Relaxed surfaces of SrCu4Si2 (Cmmm)

Miller indices refer to the conventional cell with roughly a = 4.2 Å, b = 12.7 Å, c = 4.2 Å. A slab's termination, or an adsorbate's site, needn't be the most stable one. Unless it was free, the lattice is the bulk crystal's, which may come from another functional.

A (001) slab (8 Cu, 4 Si and 2 Sr atoms), relaxed in RPBE with the first 7 atoms held:
14
Lattice="4.2259 0 0 -2.113 6.4593 0 0 0 21.7776" pbc="T T F"
Sr 0 0 9.826
Cu 2.113 2.449 9.826
Cu 0 4.01 9.826
Si 2.113 1.298 11.952
Cu 0 2.481 11.952
Cu 2.113 3.978 11.952
Si 0 5.161 11.952
Si 2.113 1.292 7.672
Cu 0 2.487 7.733
Cu 2.113 3.972 7.733
Si 0 5.167 7.672
Cu 2.113 2.569 14.028
Cu 0 3.89 14.028
Sr 0 0 14.199

A (001) slab (8 Cu, 4 Si and 2 Sr atoms), relaxed in RPBE with the first 7 atoms held:
14
Lattice="4.2259 0 0 -2.113 6.4593 0 0 0 21.7776" pbc="T T F"
Si 2.113 1.292 6.422
Si 0 5.167 6.422
Cu 0 2.487 6.483
Cu 2.113 3.972 6.483
Sr 0 0 8.576
Cu 2.113 2.449 8.576
Cu 0 4.01 8.576
Cu 0 2.411 10.634
Cu 2.113 4.048 10.634
Si 2.113 1.241 10.727
Si 0 5.219 10.727
Cu 2.113 2.582 12.721
Cu 0 3.878 12.721
Sr 0 0 12.955

A (001) slab with C added as an adsorbate (1 C, 16 Cu, 8 Si and 4 Sr atoms), relaxed in RPBE with the first 14 atoms held:
29
Lattice="2.113 6.4593 0 -8.4519 0 0 0 0 21.7776" pbc="T T F"
Sr -4.226 0 6.329
Sr 0 0 6.329
Cu -6.339 2.569 6.5
Cu -2.113 2.569 6.5
Cu -4.226 3.89 6.5
Cu 0 3.89 6.5
Si -6.339 1.298 8.576
Si -2.113 1.298 8.576
Cu -4.226 2.481 8.576
Cu 0 2.481 8.576
Cu -6.339 3.978 8.576
Cu -2.113 3.978 8.576
Si -4.226 5.161 8.576
Si 0 5.161 8.576
Cu -6.262 2.366 10.695
Cu -2.178 2.575 10.663
Cu 0.063 3.884 10.662
Cu -4.303 4.095 10.695
Sr -0.094 0.032 10.827
Sr -2.018 6.427 10.827
Cu -4.292 2.539 12.749
C -2.111 0 12.846
Cu -6.272 3.92 12.754
Si -6.314 1.227 12.866
Cu 0.119 2.473 12.875
Cu -2.232 3.986 12.877
Si -4.25 5.234 12.867
Si -2.1 1.712 13.02
Si -0.013 4.747 13.018

A (001) slab with C added as an adsorbate (1 C, 16 Cu, 8 Si and 4 Sr atoms), relaxed in RPBE with the first 14 atoms held:
29
Lattice="2.113 6.4593 0 -8.4519 0 0 0 0 21.7776" pbc="T T F"
Sr -4.226 0 6.329
Sr 0 0 6.329
Cu -6.339 2.569 6.5
Cu -2.113 2.569 6.5
Cu -4.226 3.89 6.5
Cu 0 3.89 6.5
Si -6.339 1.298 8.576
Si -2.113 1.298 8.576
Cu -4.226 2.481 8.576
Cu 0 2.481 8.576
Cu -6.339 3.978 8.576
Cu -2.113 3.978 8.576
Si -4.226 5.161 8.576
Si 0 5.161 8.576
Cu -6.402 2.494 10.629
Cu -2.061 2.353 10.687
Cu -4.125 3.955 10.68
Cu -0.124 4.079 10.709
Sr -4.318 0.032 10.803
Sr -6.243 6.438 10.87
C -6.503 1.884 12.492
Cu -0.03 2.431 12.778
Cu -2.112 3.802 12.789
Cu -6.439 3.901 12.821
Si -2.181 1.24 12.867
Si -4.259 4.783 12.935
Si -0.043 5.184 12.874
Cu -4.352 2.331 13.019
Si -6.019 0.598 13.667

A (001) slab (16 Cu, 8 Si and 4 Sr atoms), relaxed in RPBE with the first 14 atoms held:
28
Lattice="2.113 6.4593 0 -8.4519 0 0 0 0 21.7776" pbc="T T F"
Sr -4.226 0 6.329
Sr 0 0 6.329
Cu -6.339 2.569 6.5
Cu -2.113 2.569 6.5
Cu -4.226 3.89 6.5
Cu 0 3.89 6.5
Si -6.339 1.298 8.576
Si -2.113 1.298 8.576
Cu -4.226 2.481 8.576
Cu 0 2.481 8.576
Cu -6.339 3.978 8.576
Cu -2.113 3.978 8.576
Si -4.226 5.161 8.576
Si 0 5.161 8.576
Sr -4.225 0.002 10.742
Cu -6.334 2.433 10.703
Cu -2.106 2.432 10.701
Cu -4.231 4.028 10.703
Cu -0.009 4.027 10.701
Sr 2.113 6.458 10.742
Cu -4.225 2.495 12.8
Cu 0.001 2.496 12.799
Cu -6.339 3.964 12.805
Cu -2.114 3.963 12.801
Si -6.337 1.293 12.866
Si -2.111 1.292 12.865
Si -4.227 5.168 12.866
Si -0.002 5.167 12.863
